Computed properties of Hf2Ta3Rh (R-3m)

This crystal was built from Hf2Ti3Rh (R-3m; itself a constructed crystal) by replacing Ti by Ta.

The geometry is from r2SCAN (our DFT code, 500 eV cutoff) under symmetry constraints. Values from PBEsol (our DFT code) follow a separate relaxation.

Computing times, on virtual CPUs of a shared Intel Xeon server
Method | k-points | One run
r2SCAN (our DFT code) | 8×8×8 | 96 s on 1 CPU
PBEsol (our DFT code) | 8×8×8 | 61 s on 1 CPU
LAK (VASP) | 8×8×8 | not given
OFR2 (VASP) | 8×8×8 | not given
HSE06 (our DFT code) | 7×7×7 | 93 s on 6 CPUs
sX-LDA (VASP) | 6×6×6 | not given
One run is the wall time to compute the 6-atom cell from scratch, at fixed geometry with those k-points, plus any analysis of its bands, orbitals and charges, which differs between methods. sX-LDA (VASP) takes its exact exchange from every second k-point along each axis.

The plasma energy is the unscreened one, from the bands' slopes on the Fermi surface, which was sampled on a fine grid of its own, and not on the k-mesh. It is not the plasmon's energy, which is shifted by transitions between bands. Among metals that have been measured, Drude fits to optical data mostly come within 10% of such values for simple and noble metals. They are up to about 40% lower for transition metals and their compounds, and lower still for strongly correlated ones. The mean over directions is a root mean square. Spin-orbit coupling can matter with Hf and Ta: in tests on metals with 5d elements, it lowered the plasma energy by 5% typically and 17% at most. The resistivity is only the part that phonons cause in a perfect, ordered crystal, by the Boltzmann equation with harmonic phonons and no thermal expansion. In tests, half of 74 compounds measured 1.1 to 2 times r2SCAN's value, or 1.2 to 2.1 times PBEsol's, in part from their defects. A quarter measured more, carbides often several times as much, and a few about a third less than was computed. Spin-orbit coupling is left out, and can matter with Hf or Ta: in tests with Ta, W, Re, Ir and Pt, leaving it out put the resistivity 4 to 36% low. The mean over directions is the inverse of the mean conductivity, and is near a polycrystal's value.

The crystal is trigonal (R-3m). Its primitive cell in fractional coordinates:
a, b, c = 5.356, 5.356, 5.356 Å; α, β, γ = 62.08°, 62.08°, 62.08°
Ta 0 0 0.5
Ta 0.5 0 0
Ta 0 0.5 0
Rh 0 0 0
Hf 0.3755 0.3755 0.3755
Hf 0.6245 0.6245 0.6245

At 0 K, r2SCAN finds no imaginary vibration in a supercell of 48 atoms, though the machine-learned potential SevenNet-l3i5 finds a vibration that is very soft or unstable.

Formation energy (eV/atom): r2SCAN gives −0.311, PBEsol gives −0.282
Volume per atom (Å³): r2SCAN gives 18.95, PBEsol gives 18.56
Resistivity from phonons at 300 K (mean over directions), in μΩ cm: r2SCAN gives 21.1, PBEsol gives 22.7
Drude plasma energy (mean over directions), in eV: r2SCAN gives 3.29, PBEsol gives 3.37

It has no band gap in r2SCAN, and the states at the Fermi level are mainly Ta d and Hf d. It has none in HSE06 or sX-LDA either.